Relaxed surfaces of AgHgSbSe2 (P21/m)

Miller indices refer to the conventional cell with roughly a = 6.2 Å, b = 5.9 Å, c = 8.7 Å, beta = 94.2°. A slab's termination, or an adsorbate's site, needn't be the most stable one. Unless it was free, the lattice is the bulk crystal's, which may come from another functional.

A (101) slab (10 Ag, 10 Hg, 10 Sb and 20 Se atoms), relaxed in r2SCAN+rVV10 with the first 20 atoms held:
50
Lattice="5.6948 0 0 0 11.1436 0 0 0 35.3391" pbc="T T F"
Hg 1.424 9.024 13.709
Se 1.424 1.011 14.246
Se 4.271 3.473 14.213
Ag 4.271 0.734 14.523
Sb 1.424 3.53 14.705
Sb 4.271 7.614 16.156
Ag 1.424 10.409 16.338
Se 1.424 7.671 16.648
Se 4.271 10.133 16.615
Hg 4.271 2.119 17.153
Hg 1.424 1.328 18.187
Se 1.424 4.459 18.724
Se 4.271 6.921 18.691
Ag 4.271 4.182 19.001
Sb 1.424 6.978 19.183
Sb 4.271 11.061 20.634
Ag 1.424 2.713 20.816
Se 4.271 2.437 21.093
Se 1.424 11.118 21.126
Hg 4.271 5.567 21.63
Hg 4.271 7.615 7.809
Sb 4.271 1.79 8.07
Se 1.424 1.626 8.422
Se 4.271 4.282 8.496
Hg 1.424 6.843 8.55
Ag 1.424 4.19 9.191
Ag 4.271 9.172 10.133
Se 1.424 9.378 10.173
Se 4.271 0.833 10.512
Sb 1.424 0.723 10.892
Sb 4.271 4.169 11.596
Ag 1.424 7.025 11.634
Se 4.271 6.768 11.68
Se 1.424 4.311 12.099
Hg 4.271 9.555 12.982
Hg 1.424 5.036 22.357
Se 4.271 10.281 23.24
Ag 4.271 7.566 23.706
Se 1.424 7.823 23.659
Sb 1.424 10.422 23.743
Sb 4.271 2.724 24.447
Se 1.424 2.615 24.827
Se 4.271 5.213 25.166
Ag 1.424 5.419 25.206
Ag 4.271 10.401 26.148
Hg 4.271 7.748 26.789
Se 1.424 10.309 26.843
Se 4.271 1.821 26.917
Sb 1.424 1.658 27.269
Hg 1.424 6.977 27.53
